Relaxed point defects in K2CaCu2Ge2Se6 (C2)

Each is one defect in a periodic cell, named by the atoms that it adds and removes. Nearby atoms may have rearranged, and its site needn't be the most stable one. Unless it was free, the lattice is the bulk crystal's, which may come from another functional.

One interstitial Cu atom (Ca4Cu9Ge8K8Se24, charge -2, atomic moments summing to 0.7 μB), loosely relaxed in r2SCAN:
53
Lattice="0 11.9283 0 -5.7449 5.9642 8.6772 8.0209 5.9642 8.6503" pbc="T T T"
Cu -0.002 7.819 1.349
Ge -0.064 11.858 1.25
Se 0.947 1.972 1.888
Se 1.063 9.873 1.936
Se 1.157 5.865 2.029
Cu 2.512 11.691 4.1
K 2.29 3.82 4.328
K -1.25 9.771 4.346
K 2.266 7.986 4.37
K -1.271 13.9 4.447
Se 0.824 11.773 5.676
Se 3.355 5.844 6.731
Se -3.537 9.909 6.726
Se -3.434 5.837 6.8
Se -0.034 7.784 6.787
Se 3.573 9.795 6.808
Cu 1.312 13.782 6.818
Se 3.694 13.895 6.767
Se 0.01 15.748 6.869
Se -3.51 13.862 6.963
Cu -2.362 7.925 7.2
Cu 4.653 7.748 7.318
Ge -2.085 11.862 7.285
Ge 4.661 11.832 7.413
Ge 1.11 5.835 7.629
Ca 1.053 10.033 8.386
Ca -5.703 9.956 8.653
Ca 4.566 15.899 8.689
Ca -2.292 15.802 8.81
Ge -2.366 11.809 9.743
Ge 4.574 11.858 9.837
Cu 4.661 7.962 10.06
Ge 1.074 17.858 10.117
Cu 1.148 13.876 10.17
Cu -2.441 7.873 10.333
Se 2.333 8.01 10.378
Se -1.156 9.841 10.492
Se 2.288 11.824 10.525
Se 5.701 13.834 10.501
Se 5.798 9.975 10.604
Se -1.174 13.742 10.616
Se 2.376 15.845 10.648
Se 5.694 17.829 10.625
Se -1.625 17.722 11.083
K 0.079 19.896 12.895
K 3.442 9.776 13.013
K 3.456 13.847 13.011
K 0.034 15.689 13.011
Se 1.157 17.795 15.321
Se 1.068 21.886 15.393
Se 1.201 13.808 15.478
Cu 2.183 19.858 15.929
Ge 2.311 11.833 16.153

One interstitial Ge atom (Ca4Cu8Ge9K8Se24, charge +2), loosely relaxed in r2SCAN:
53
Lattice="0 11.9283 0 -5.7449 5.9642 8.6772 8.0209 5.9642 8.6503" pbc="T T T"
Ge -0.096 11.87 1.199
Cu -0.067 8.026 1.476
Se 0.899 2.049 1.935
Se 1.065 6.01 2.012
Se 1.135 10.015 1.985
K 2.147 3.903 4.398
K 2.281 8.026 4.388
K -1.242 9.84 4.351
K -1.287 13.932 4.425
Se -3.549 5.752 6.637
Se 3.464 5.873 6.686
Se 3.382 9.927 6.785
Se -0.103 11.804 6.767
Se -3.53 13.8 6.79
Se 3.358 13.85 6.814
Se -0.069 15.848 6.809
Se 0.046 7.792 6.889
Cu -2.386 7.764 6.974
Se -3.559 9.882 7.051
Cu 4.529 7.918 7.305
Cu 1.05 13.815 7.279
Ge 1.256 5.749 7.521
Ge -2.33 11.914 7.54
Ge 4.503 11.901 7.49
Ca 1.171 9.906 8.726
Ca 7.733 10.079 8.72
Ca -2.382 15.767 8.687
Ca 4.603 15.822 8.677
Cu -1.032 6.94 8.831
Ge -2.803 8.373 9.308
Ge 4.485 11.892 9.922
Ge -2.445 12.029 9.943
Ge 1.281 17.668 9.963
Cu 4.56 7.941 10.083
Cu 1.102 13.842 10.12
Se 2.243 7.806 10.57
Se -1.374 9.967 10.582
Se 5.646 13.847 10.613
Se -1.199 13.891 10.641
Se 5.699 17.855 10.622
Se 5.63 9.969 10.693
Se 2.223 11.834 10.675
Se 2.421 15.745 10.655
Se -1.004 17.598 10.721
K 3.279 9.721 12.979
K 3.367 13.829 13.05
K -0.153 19.902 12.995
K 0.073 15.723 13.113
Se 1.004 17.906 15.374
Se 1.062 21.874 15.418
Se 1.117 13.882 15.536
Cu 2.192 19.875 15.973
Ge 2.23 11.882 16.104

One interstitial Ge atom (Ca4Cu8Ge9K8Se24, charge +4), loosely relaxed in r2SCAN:
53
Lattice="0 11.9283 0 -5.7449 5.9642 8.6772 8.0209 5.9642 8.6503" pbc="T T T"
Ge 0.075 11.89 1.178
Cu -0.07 8.005 1.396
Se 1.231 1.968 1.797
Se 1.198 9.911 1.914
Se 0.732 5.864 2.026
K -1.14 9.812 4.342
K -1.073 14.009 4.284
K 2.258 3.903 4.394
K 2.148 7.94 4.39
Se 3.532 10.005 6.53
Se -3.483 5.879 6.65
Se 3.393 5.968 6.732
Se -3.516 9.888 6.674
Se -3.382 13.9 6.735
Se -0.076 7.837 6.845
Se 3.48 13.917 6.794
Se -0.028 15.863 6.786
Cu -2.399 7.883 7.236
Cu 4.558 7.969 7.211
Ge 4.673 11.938 7.277
Cu 1.206 13.934 7.306
Ge -2.539 11.859 7.437
Se -0.005 11.858 7.356
Ge 1.141 5.885 7.465
Ca 1.666 9.368 8.54
Ca 7.891 9.791 8.527
Ca -2.334 15.975 8.623
Ca 4.648 15.982 8.657
Ge 4.785 11.899 9.683
Ge -2.896 11.852 9.833
Ge 0.054 11.903 9.78
Cu -2.235 7.798 9.886
Cu 1.474 13.895 9.923
Ge 1.133 17.769 9.888
Cu 4.624 7.848 10.001
Se 5.659 9.909 10.547
Se -1.357 10.003 10.493
Se 2.368 11.72 10.522
Se 5.638 13.88 10.542
Se -1.365 13.702 10.555
Se 2.391 15.886 10.62
Se 2.364 7.692 10.72
Se -1.102 17.799 10.668
Se 5.877 17.868 10.662
K 3.413 9.773 13.022
K 3.415 13.854 12.991
K 0.109 15.771 12.967
K -0.035 19.936 12.979
Se 1.196 17.863 15.29
Se 1.11 13.757 15.367
Se 1.128 21.825 15.425
Cu 2.33 19.856 15.852
Ge 2.296 11.839 16.085

One interstitial Ge atom (Ca4Cu8Ge9K8Se24, charge -2), loosely relaxed in r2SCAN:
53
Lattice="0 11.9283 0 -5.7449 5.9642 8.6772 8.0209 5.9642 8.6503" pbc="T T T"
Ca 0.091 3.876 0.105
Ge 0.197 11.652 1.002
Cu -0.129 7.649 1.251
Se 1.084 9.582 1.701
Se 1.263 5.918 2.001
Se 0.871 2.565 2.614
K -1.138 9.735 4.311
K 2.271 7.976 4.358
K -1.388 13.908 4.534
K 2.569 4.1 4.587
Se -3.612 5.784 6.429
Se -3.608 10.038 6.551
Se 3.384 9.968 6.631
Se -0.079 11.83 6.709
Se 3.395 13.84 6.838
Se 0.006 15.929 6.844
Se 3.225 6.033 6.936
Se -3.552 13.834 6.867
Se -0.301 7.823 7.199
Cu 1.057 13.853 7.289
Cu 4.512 7.981 7.356
Ge -2.355 11.85 7.443
Cu -2.932 7.904 7.482
Ge 4.54 11.866 7.459
Ge 1.031 5.894 7.962
Ca -2.344 15.935 8.595
Ca 4.646 15.937 8.614
Ca 1.216 9.882 8.671
Cu -1.363 8.103 9.402
Ge -3.702 7.314 9.697
Ge 4.534 11.84 9.881
Ge -2.257 11.908 9.875
Cu 4.957 7.95 10.01
Cu 1.217 13.873 10.059
Se 2.622 7.906 10.347
Se 5.661 13.827 10.48
Se -1.115 13.919 10.465
Se 2.536 15.765 10.546
Ge 1.179 17.83 10.485
Se 6 17.812 10.545
Se 5.865 10.047 10.648
Se 2.277 11.82 10.618
Se -0.959 10.077 10.679
Se -1.87 17.968 10.683
K 3.329 9.685 12.876
K 0.049 15.779 12.94
K -0.229 19.671 12.874
K 3.379 13.863 12.951
Se 0.914 21.748 15.095
Se 1.057 17.749 15.415
Se 1.08 13.8 15.477
Cu 2.113 19.82 15.839
Ge 2.154 11.686 15.927

One interstitial Ge atom (Ca4Cu8Ge9K8Se24, charge -4), loosely relaxed in r2SCAN:
53
Lattice="0 11.9283 0 -5.7449 5.9642 8.6772 8.0209 5.9642 8.6503" pbc="T T T"
Ge 0.126 12.074 1.463
Cu -0.274 7.376 1.758
Se 0.935 2.351 1.854
Se 0.858 5.66 2.751
Ge 1.52 10.621 2.85
K -1.22 9.7 4.299
K -1.075 14.15 4.306
K 2.512 3.783 4.48
K 2.326 7.873 4.466
Se 0.312 11.858 6.117
Se -3.351 13.765 6.469
Se -3.405 9.979 6.662
Se 3.497 9.954 6.737
Se -3.454 5.915 6.78
Se 0.014 7.813 6.846
Se 3.631 13.92 6.815
Se 0.119 15.861 6.845
Se 3.413 5.939 6.858
Cu 1.268 13.8 7.031
Cu -2.329 7.964 7.221
Cu 4.635 7.932 7.343
Ge -1.964 11.909 7.395
Ge 4.654 11.896 7.456
Ge 1.166 5.907 7.78
Ca 0.968 10.026 8.513
Ca -2.219 15.627 8.576
Ca -5.556 10.29 8.7
Ca 4.691 15.963 8.717
Se -4.763 15.056 9.558
Ge 4.447 11.839 9.868
Ge -2.721 11.867 9.923
Cu 4.704 7.964 10.05
Cu 1.103 13.964 10.184
Cu -2.479 7.941 10.269
Se 2.383 8.02 10.349
Ge 0.976 17.928 10.259
Se -1.217 9.905 10.525
Se 5.77 10.009 10.519
Se 2.166 11.859 10.54
Se 5.474 13.814 10.641
Se 2.404 15.906 10.588
Se -1.206 13.764 10.678
Se 5.799 17.898 10.666
Se -2.109 17.601 10.868
K 0.072 19.909 12.83
K 3.455 9.859 12.946
K -0.043 15.903 12.926
K 3.272 13.905 13.088
Se 1.099 22.053 15.302
Se 1.169 18.01 15.377
Se 1.227 13.976 15.648
Cu 2.394 20.053 15.977
Ge 2.341 11.929 16.319

One interstitial Ge atom (Ca4Cu8Ge9K8Se24, charge +1, atomic moments summing to 0.6 μB), loosely relaxed in r2SCAN:
53
Lattice="0 11.9283 0 -5.7449 5.9642 8.6772 8.0209 5.9642 8.6503" pbc="T T T"
Ge -0.097 11.8 1.257
Cu -0.05 7.897 1.462
Se 1.13 9.896 1.946
Se 1.123 5.922 2.038
Se 0.9 1.878 2.126
K -1.166 9.778 4.334
K 2.178 3.821 4.423
K 2.291 7.958 4.373
K -1.359 13.864 4.452
Se -3.653 10.143 6.467
Se 3.426 5.849 6.693
Se -3.534 5.911 6.743
Se 3.367 9.886 6.76
Se -0.111 11.805 6.772
Se 3.372 13.793 6.806
Se -0.07 15.839 6.79
Se -0.053 7.786 6.921
Se -3.526 13.89 6.899
Cu -2.645 8.103 7.133
Cu 4.518 7.878 7.293
Cu 1.057 13.808 7.277
Ge 1.197 5.786 7.5
Ge 4.515 11.839 7.479
Ge -2.38 11.899 7.468
Ca 1.15 9.882 8.719
Ca 7.963 9.973 8.685
Ca 4.587 15.783 8.653
Ca -2.349 15.866 8.697
Cu -1.257 7.185 8.887
Ge -2.912 8.73 9.462
Ge 4.522 11.824 9.899
Ge -2.391 11.973 9.917
Ge 1.253 17.702 9.934
Cu 4.585 7.891 10.1
Cu 1.139 13.808 10.096
Se -1.185 13.905 10.549
Se 2.268 7.815 10.576
Se 5.716 9.908 10.617
Se 5.661 13.792 10.573
Se 2.39 15.761 10.619
Se 5.672 17.768 10.633
Se 2.261 11.792 10.664
Se -1.014 17.706 10.684
Se -1.19 10.076 10.776
K 3.383 9.779 13.026
K 3.36 13.813 12.997
K -0.08 19.872 13.042
K 0.054 15.72 13.072
Se 1.026 17.832 15.405
Se 1.081 21.869 15.416
Se 1.104 13.858 15.546
Cu 2.167 19.835 15.983
Ge 2.231 11.88 16.16

One interstitial Ge atom (Ca4Cu8Ge9K8Se24, charge +3, atomic moments summing to 0.8 μB), loosely relaxed in r2SCAN:
53
Lattice="0 11.9283 0 -5.7449 5.9642 8.6772 8.0209 5.9642 8.6503" pbc="T T T"
Ge -0.002 11.825 1.211
Cu -0.161 7.885 1.308
Se 1.181 1.833 1.867
Se 1.082 9.824 1.902
Se 0.914 5.847 1.992
K 2.251 3.82 4.313
K -1.245 9.727 4.334
K 2.096 7.938 4.362
K -1.115 13.861 4.381
Se 3.327 5.892 6.603
Se -3.513 5.876 6.708
Se -3.517 9.888 6.704
Se 3.326 9.883 6.7
Se -0.155 15.95 6.675
Se -0.103 7.831 6.818
Se -3.469 13.824 6.828
Se 3.506 13.862 6.978
Se -0.075 11.891 7.119
Cu 1.168 14.079 7.096
Cu 4.472 7.874 7.236
Cu -2.417 7.884 7.317
Ge 1.11 5.888 7.432
Ge 4.598 11.735 7.392
Ge -2.474 11.83 7.523
Ca 7.966 9.771 8.622
Ca 4.759 16.213 8.593
Ca 1.099 9.661 8.712
Ca -2.412 15.91 8.675
Ge 0.619 13.384 9.277
Cu 2.873 14.113 9.338
Ge 4.596 11.731 9.797
Ge -2.585 11.681 9.921
Ge 1.161 17.777 9.859
Cu 4.613 7.87 10.018
Cu -2.257 7.763 10.073
Se 5.528 13.804 10.455
Se 2.308 7.804 10.575
Se -1.25 9.848 10.592
Se 5.74 9.865 10.635
Se 2.247 11.769 10.562
Se -1.37 13.658 10.617
Se -1.082 17.712 10.646
Se 2.516 16.006 10.705
Se 5.805 17.86 10.718
K 3.45 9.738 13.022
K 3.331 13.825 13.04
K -0.017 15.661 12.993
K -0.025 19.837 12.984
Se 1.1 17.752 15.341
Se 1.132 21.799 15.354
Se 1.044 13.753 15.475
Cu 2.228 19.767 15.89
Ge 2.26 11.818 16.112

One interstitial Ge atom (Ca4Cu8Ge9K8Se24, charge -1, atomic moments summing to 0.7 μB), loosely relaxed in r2SCAN:
53
Lattice="0 11.9283 0 -5.7449 5.9642 8.6772 8.0209 5.9642 8.6503" pbc="T T T"
Ca -0.007 3.94 0.074
Ge 0.133 11.635 0.98
Cu -0.078 7.645 1.253
Se 1.085 9.616 1.719
Se 1.27 5.894 2.006
Se 0.92 2.59 2.544
K -1.162 9.741 4.317
K 2.247 7.973 4.371
K -1.355 13.95 4.51
K 2.585 4.102 4.577
Se -3.634 5.753 6.453
Se 3.393 9.972 6.65
Se -3.591 9.959 6.676
Se -0.088 11.837 6.688
Se -3.552 13.805 6.84
Se 3.382 13.851 6.816
Se -0.009 15.932 6.824
Se 3.225 6.038 6.927
Se -0.281 7.809 7.207
Cu 1.049 13.861 7.275
Cu 4.504 7.979 7.368
Cu -2.836 7.802 7.489
Ge -2.348 11.838 7.459
Ge 4.531 11.889 7.454
Ge 1.036 5.87 7.93
Ca -2.339 15.883 8.6
Ca 4.622 15.927 8.61
Ca 1.228 9.923 8.673
Cu -1.297 8.138 9.421
Ge -3.696 7.233 9.722
Ge -2.247 11.914 9.883
Ge 4.516 11.86 9.875
Cu 4.896 7.947 10.025
Cu 1.207 13.913 10.056
Se 2.552 7.888 10.379
Ge 1.184 17.783 10.431
Se 5.694 13.82 10.458
Se -1.12 13.922 10.488
Se 5.966 17.826 10.548
Se 5.81 10.038 10.646
Se 2.271 11.856 10.623
Se 2.55 15.775 10.592
Se -1.749 18 10.632
Se -0.94 10.102 10.696
K 3.308 9.68 12.868
K 0.037 15.779 12.949
K -0.176 19.698 12.869
K 3.392 13.871 12.968
Se 0.904 21.747 15.104
Se 1.042 17.775 15.39
Se 1.076 13.809 15.476
Ge 2.118 11.687 15.913
Cu 2.121 19.831 15.85

One interstitial Ge atom (Ca4Cu8Ge9K8Se24, charge -3, atomic moments summing to 0.7 μB), loosely relaxed in r2SCAN:
53
Lattice="0 11.9283 0 -5.7449 5.9642 8.6772 8.0209 5.9642 8.6503" pbc="T T T"
Cu -0.261 7.402 1.434
Ge 0.124 12.095 1.489
Se 0.893 2.384 1.89
Se 1.112 5.68 2.106
Ge 1.513 10.666 2.874
K 2.331 7.798 4.293
K 2.454 3.859 4.398
K -1.244 9.765 4.377
K -1.114 13.925 4.376
Se -3.445 13.777 6.563
Se -3.457 5.941 6.718
Se -3.474 9.935 6.734
Se 3.445 9.962 6.681
Se -0.049 11.854 6.721
Se 0.08 15.931 6.692
Se 3.411 5.94 6.806
Se 0.035 7.83 6.781
Se 3.43 13.888 6.853
Cu -2.293 7.948 7.244
Cu 4.574 7.954 7.347
Cu 1.086 13.867 7.299
Ge -2.324 11.899 7.541
Ge 4.561 11.905 7.47
Ge 1.168 5.915 7.719
Ca -2.174 15.829 8.537
Ca 1.137 9.849 8.612
Ca 4.687 15.944 8.671
Se -4.703 15.192 9.547
Ge 4.482 11.854 9.9
Cu 4.782 7.97 10.057
Ge -2.253 11.904 10.055
Cu 1.318 14.037 10.153
Ge 1.031 17.905 10.233
Cu -2.544 7.895 10.304
Se 2.465 7.961 10.397
Se -1.094 9.71 10.472
Se -0.984 14.063 10.542
Se 5.794 10.024 10.608
Se 2.207 11.87 10.575
Se 5.552 13.833 10.616
Se 2.546 15.985 10.638
Se 5.8 17.851 10.646
Se -2.08 17.612 10.94
K 3.413 9.853 12.95
K 0.014 19.852 12.889
K 0.034 15.916 12.975
K 3.297 13.885 13.056
Se 1.109 22.023 15.323
Se 1.081 18.003 15.393
Se 1.162 13.889 15.568
Cu 2.291 20.014 16.003
Ge 2.365 11.905 16.333
Ca 2.244 16.053 17.235

One interstitial Se atom (Ca4Cu8Ge8K8Se25, charge +2), loosely relaxed in r2SCAN:
53
Lattice="0 11.9283 0 -5.7449 5.9642 8.6772 8.0209 5.9642 8.6503" pbc="T T T"
Ca -0.032 4.012 0.065
Ge 0.013 11.89 1.265
Cu 0.301 7.807 1.411
Se 1.177 1.918 1.872
Se 1.259 9.988 1.99
Se 1.303 5.792 2.118
K 2.457 7.915 4.303
K -1.101 9.696 4.323
K 2.383 3.76 4.389
K -1.097 13.912 4.376
Se -3.779 12.713 6.159
Se -3.563 5.725 6.621
Se 3.536 5.914 6.717
Se 0.198 7.818 6.719
Se 3.345 9.901 6.732
Se 0.049 11.766 6.703
Se 0.013 15.875 6.751
Se 3.384 13.839 6.878
Cu -2.008 7.351 7.196
Cu 4.602 7.977 7.281
Cu 1.07 13.831 7.31
Ge 1.27 5.855 7.448
Se -3.163 9.415 7.353
Ge -2.146 11.572 7.512
Ge 4.495 11.83 7.461
Cu 7.044 14.068 7.895
Se -4.351 14.197 7.959
Ca 1.219 9.916 8.748
Ca -2.177 16.075 8.737
Ca 4.449 15.938 8.758
Cu -2.327 8.213 9.63
Ge -2.244 11.945 9.914
Ge 4.598 11.851 9.87
Ge 1.156 17.912 9.869
Cu 4.675 7.914 10.127
Cu 1.249 13.912 10.081
Se 5.921 13.852 10.238
Se 2.353 7.897 10.547
Se -1.081 13.918 10.477
Se -1.143 18.127 10.498
Se -1.052 10.028 10.628
Se 5.772 9.954 10.659
Se 2.386 11.935 10.721
Se 2.246 15.976 10.719
Se 5.789 17.822 10.684
K 3.35 9.692 13.044
K -0.134 15.91 12.982
K -0.036 19.937 13.012
K 3.479 14.018 13.076
Se 0.977 17.901 15.383
Se 0.849 22.068 15.369
Se 1.169 13.929 15.482
Ge 2.231 11.915 16.156

One interstitial Se atom (Ca4Cu8Ge8K8Se25, charge -2), loosely relaxed in r2SCAN:
53
Lattice="0 11.9283 0 -5.7449 5.9642 8.6772 8.0209 5.9642 8.6503" pbc="T T T"
Cu -0.425 7.103 0.706
Se 0.851 9.205 1.102
Se 1.253 2.098 1.502
Ge 0.357 11.693 1.546
Se 1.15 5.756 2.045
Se 1.49 11.371 3.638
K 2.16 8.174 4.118
K -0.812 13.728 4.218
K 2.332 3.654 4.269
K -1.163 9.75 4.319
Se -3.264 13.8 6.537
Se -3.412 5.93 6.697
Se 3.457 5.859 6.67
Se -3.43 9.931 6.712
Se 3.478 9.933 6.747
Se 0.013 15.858 6.696
Se 0.07 7.845 6.789
Se -0.009 11.807 6.897
Se 3.466 13.851 6.885
Cu 4.578 7.88 7.236
Cu -2.26 7.932 7.269
Cu 1.131 13.848 7.302
Ge 1.206 5.856 7.423
Ge -2.291 11.867 7.48
Ge 4.579 11.875 7.571
Ca -2.314 15.814 8.589
Ca 1.188 9.798 8.687
Ca 4.813 15.831 8.656
Ge -2.368 11.842 9.908
Ge 1.177 17.748 9.85
Ge 4.476 11.762 9.985
Cu 4.689 7.771 10.078
Cu -2.154 7.919 10.062
Cu 1.14 13.79 10.12
Se 2.357 7.766 10.547
Se -1.187 13.828 10.544
Se 2.362 15.785 10.523
Se 5.744 9.83 10.582
Se -1.056 9.959 10.602
Se 5.927 17.746 10.576
Se -1.071 17.794 10.637
Se 2.213 11.74 10.701
Se 5.646 13.667 10.679
K 3.546 9.788 13.002
K 0.025 15.816 13.045
K 3.365 13.843 13.05
K 0.061 19.897 13.056
Se 1.154 22.09 15.191
Se 1.168 13.91 15.498
Se 1.165 18.153 15.74
Cu 2.636 20.491 16.17
Ge 2.377 11.94 16.311
Ca 2.253 15.916 17.26

One interstitial Se atom (Ca4Cu8Ge8K8Se25, charge -4), loosely relaxed in r2SCAN:
53
Lattice="0 11.9283 0 -5.7449 5.9642 8.6772 8.0209 5.9642 8.6503" pbc="T T T"
Se 0.775 9.307 1.074
Cu -0.221 7.252 1.428
Ge 0.671 11.945 1.641
Se 1.102 5.627 2.336
Se 1.54 11.864 3.951
K 2.08 8.386 4.113
K 2.274 3.252 4.185
K -1.095 9.917 4.247
K -1.117 13.787 4.376
Se -3.531 5.859 6.538
Se -3.493 10.023 6.489
Se 3.326 5.949 6.566
Se -3.49 13.78 6.713
Se -0.045 15.88 6.689
Se 3.383 9.964 6.819
Se -0.224 7.87 6.941
Se -0.133 11.863 6.959
Se 3.433 13.931 6.998
Cu 4.534 7.907 7.178
Cu 1.085 13.876 7.32
Ge 1.1 5.928 7.394
Cu -2.687 7.907 7.565
Ge -2.432 11.841 7.566
Ge 4.533 11.915 7.563
Ca -2.453 15.898 8.522
Ca 4.907 16.012 8.642
Ca 1.1 9.838 8.708
Se -3.952 8.321 9.713
Ge 1.185 17.726 9.819
Cu -1.642 8.063 9.962
Ge -2.437 11.812 10.045
Ge 4.477 11.827 9.979
Cu 4.596 7.836 10.108
Cu 1.054 13.816 10.118
Se 2.275 7.791 10.543
Se -1.287 13.907 10.509
Se 2.374 15.776 10.475
Se 5.715 9.881 10.591
Se -1.04 17.775 10.62
Se 5.974 17.926 10.554
Se 2.206 11.777 10.684
Se 5.587 13.773 10.682
Se -0.891 10.139 10.836
K 3.413 9.731 13.007
K -0.028 15.83 13.041
K -0.073 19.773 13.044
K 3.326 13.843 13.052
Se 0.989 21.934 15.047
Se 1.091 13.955 15.36
Se 1.062 18.046 15.538
Ge 2.225 11.841 16.312
Cu 2.195 20.179 16.283
Ca 2.221 15.949 17.192

One interstitial Se atom (Ca4Cu8Ge8K8Se25, charge +1, atomic moments summing to 0.8 μB), relaxed in r2SCAN:
53
Lattice="0 11.9283 0 -5.7449 5.9642 8.6772 8.0209 5.9642 8.6503" pbc="T T T"
Ca -0.012 4.004 0.08
Ge 0.016 11.884 1.241
Cu 0.284 7.818 1.431
Se 1.154 1.909 1.906
Se 1.263 9.986 1.999
Se 1.303 5.802 2.134
K 2.448 7.911 4.328
K -1.104 9.699 4.331
K 2.382 3.75 4.387
K -1.084 13.912 4.374
Se -3.735 12.786 6.138
Se -3.542 5.717 6.597
Se 3.509 5.879 6.7
Se 0.172 7.817 6.722
Se 0.035 11.767 6.717
Se 0.009 15.866 6.748
Se 3.366 9.878 6.752
Se 3.395 13.826 6.882
Cu -2.044 7.373 7.233
Cu 4.612 7.926 7.256
Se -3.193 9.425 7.324
Cu 1.079 13.826 7.31
Ge 1.257 5.86 7.434
Ge -2.181 11.574 7.5
Ge 4.509 11.817 7.462
Cu 7.06 14.07 7.899
Se -4.321 14.229 7.987
Ca 1.19 9.903 8.741
Ca 4.465 15.942 8.73
Ca -2.172 16.088 8.734
Cu -2.358 8.249 9.654
Ge 4.602 11.851 9.873
Ge -2.247 11.961 9.912
Ge 1.155 17.906 9.857
Cu 4.68 7.914 10.113
Cu 1.245 13.901 10.094
Se 5.905 13.858 10.25
Se 2.354 7.896 10.539
Se -1.091 13.943 10.481
Se -1.137 18.141 10.489
Se -1.057 10.052 10.645
Se 5.777 9.953 10.665
Se 2.386 11.918 10.713
Se 2.256 15.968 10.704
Se 5.791 17.814 10.677
K 3.354 9.684 13.045
K -0.124 15.911 12.984
K -0.041 19.942 13.005
K 3.482 14.009 13.075
Se 0.854 22.058 15.347
Se 0.993 17.9 15.387
Se 1.187 13.929 15.497
Ge 2.247 11.895 16.132

One interstitial Se atom (Ca4Cu8Ge8K8Se25, charge -1, atomic moments summing to 0.7 μB), loosely relaxed in r2SCAN:
53
Lattice="0 11.9283 0 -5.7449 5.9642 8.6772 8.0209 5.9642 8.6503" pbc="T T T"
Cu -0.406 7.098 0.776
Se 0.804 9.21 0.943
Ge 0.24 11.783 1.405
Se 1.201 2.106 1.698
Se 1.193 5.733 2.029
Se 1.534 11.004 3.273
K 2.203 7.962 4.209
K 2.383 3.773 4.344
K -1.184 9.722 4.329
K -0.87 13.753 4.265
Se -3.252 13.833 6.609
Se -3.409 5.934 6.722
Se 3.465 5.874 6.721
Se -3.426 9.93 6.733
Se 3.485 9.954 6.714
Se 0.013 15.862 6.744
Se 0.067 7.849 6.789
Se 0.019 11.807 6.807
Se 3.49 13.851 6.854
Cu -2.254 7.935 7.27
Cu 4.568 7.911 7.258
Cu 1.157 13.848 7.275
Ge 1.2 5.869 7.448
Ge -2.257 11.864 7.463
Ge 4.592 11.882 7.564
Ca 1.194 9.822 8.666
Ca 4.746 15.835 8.694
Ca -2.292 15.871 8.693
Ge -2.324 11.839 9.89
Ge 1.194 17.797 9.871
Ge 4.469 11.778 9.977
Cu 4.687 7.817 10.087
Cu -2.208 7.927 10.118
Cu 1.151 13.82 10.102
Se 2.364 7.817 10.551
Se -1.05 9.945 10.591
Se 5.752 9.863 10.588
Se -1.176 13.825 10.559
Se 2.35 15.82 10.555
Se 5.888 17.768 10.603
Se 2.206 11.763 10.686
Se 5.637 13.683 10.675
Se -1.048 17.833 10.665
K 3.555 9.823 13.008
K 3.361 13.876 13.042
K 0.01 15.795 13.022
K 0.096 19.915 13.047
Se 1.145 22.079 15.266
Se 1.163 13.909 15.511
Se 1.198 18.124 15.756
Cu 2.547 20.289 16.016
Ge 2.382 11.963 16.245
Ca 2.289 15.894 17.297

One interstitial Se atom (Ca4Cu8Ge8K8Se25, charge -3, atomic moments summing to 0.7 μB), relaxed in r2SCAN:
53
Lattice="0 11.9283 0 -5.7449 5.9642 8.6772 8.0209 5.9642 8.6503" pbc="T T T"
Se 0.908 9.314 1.123
Cu -0.242 7.301 1.422
Ge 0.428 11.819 1.583
Se 1.147 5.642 2.25
Se 1.416 11.747 3.819
K 2.23 3.21 4.128
K 2.106 8.344 4.158
K -1.14 9.838 4.32
K -1.126 13.755 4.353
Se -3.526 5.87 6.525
Se 3.325 5.971 6.583
Se -3.496 10.034 6.566
Se -3.447 13.81 6.702
Se -0.011 15.895 6.653
Se 3.412 9.994 6.79
Se 3.429 13.913 6.933
Se -0.23 7.875 6.972
Se -0.099 11.872 6.976
Cu 4.528 7.929 7.189
Cu 1.091 13.892 7.331
Ge 1.1 5.94 7.407
Cu -2.699 7.914 7.567
Ge -2.394 11.879 7.551
Ge 4.565 11.933 7.558
Ca -2.346 15.908 8.503
Ca 4.759 15.991 8.614
Ca 1.124 9.838 8.711
Se -4.077 8.114 9.7
Ge 1.171 17.74 9.834
Cu -1.745 8.037 9.967
Ge 4.491 11.828 9.972
Ge -2.391 11.85 10.008
Cu 4.626 7.854 10.082
Cu 1.08 13.81 10.123
Se 2.3 7.79 10.536
Se -1.251 13.907 10.532
Se 2.356 15.79 10.495
Se 5.739 9.888 10.594
Se 5.877 17.846 10.573
Se 2.225 11.78 10.687
Se 5.574 13.792 10.671
Se -1.048 17.786 10.655
Se -0.942 10.105 10.785
K 3.407 9.728 13.003
K 3.32 13.875 13.049
K -0.013 19.85 13.049
K 0.018 15.857 13.06
Se 1.016 21.984 15.156
Se 1.099 13.954 15.417
Se 1.103 18.102 15.576
Ge 2.268 11.892 16.261
Cu 2.278 20.254 16.34
Ca 2.242 15.963 17.217

K in place of one Ca atom (Ca3Cu8Ge8K9Se24, charge -1), relaxed in r2SCAN:
52
Lattice="0 11.9283 0 -5.7449 5.9642 8.6772 8.0209 5.9642 8.6503" pbc="T T T"
Ge -0.003 11.893 1.212
Cu 0.012 7.866 1.419
Se 1.14 9.896 1.842
Se 1.187 1.784 2.086
Se 1.206 5.947 2.107
K 2.267 3.849 4.342
K 2.347 8.014 4.339
K -1.068 9.825 4.29
K -1.197 13.894 4.352
Se -3.388 9.909 6.576
Se -3.492 5.883 6.721
Se 3.399 5.874 6.711
Se -0.063 15.897 6.728
Se 0.009 7.858 6.779
Se 3.415 9.912 6.761
Se -0.038 11.878 6.753
Se -3.45 13.811 6.79
Se 3.403 13.835 6.83
Cu -2.318 7.896 7.214
Cu 4.571 7.889 7.213
Cu 1.087 13.9 7.283
Ge -2.323 11.818 7.443
Ge 4.61 11.866 7.433
Ge 1.141 5.888 7.45
K 7.997 9.857 8.64
Ca -2.329 15.847 8.648
Ca 1.125 9.887 8.664
Ca 4.572 15.847 8.675
Ge 4.572 11.832 9.873
Ge -2.362 11.861 9.884
Ge 1.112 17.818 9.875
Cu -2.296 7.885 10.099
Cu 4.578 7.919 10.12
Cu 1.148 13.884 10.064
Se 2.246 7.857 10.549
Se -1.17 13.832 10.498
Se 5.714 13.815 10.525
Se -1.16 9.915 10.564
Se 2.289 11.87 10.571
Se 2.302 15.889 10.588
Se -1.147 17.795 10.61
Se 5.741 17.824 10.591
Se 5.641 9.933 10.752
K 3.303 9.816 13.026
K 3.453 13.89 12.958
K -0.026 15.775 12.974
K -0.121 19.944 12.985
Se 1.078 13.71 15.216
Se 1.039 17.88 15.202
Se 1.11 21.812 15.481
Cu 2.259 19.791 15.893
Ge 2.253 11.884 16.099
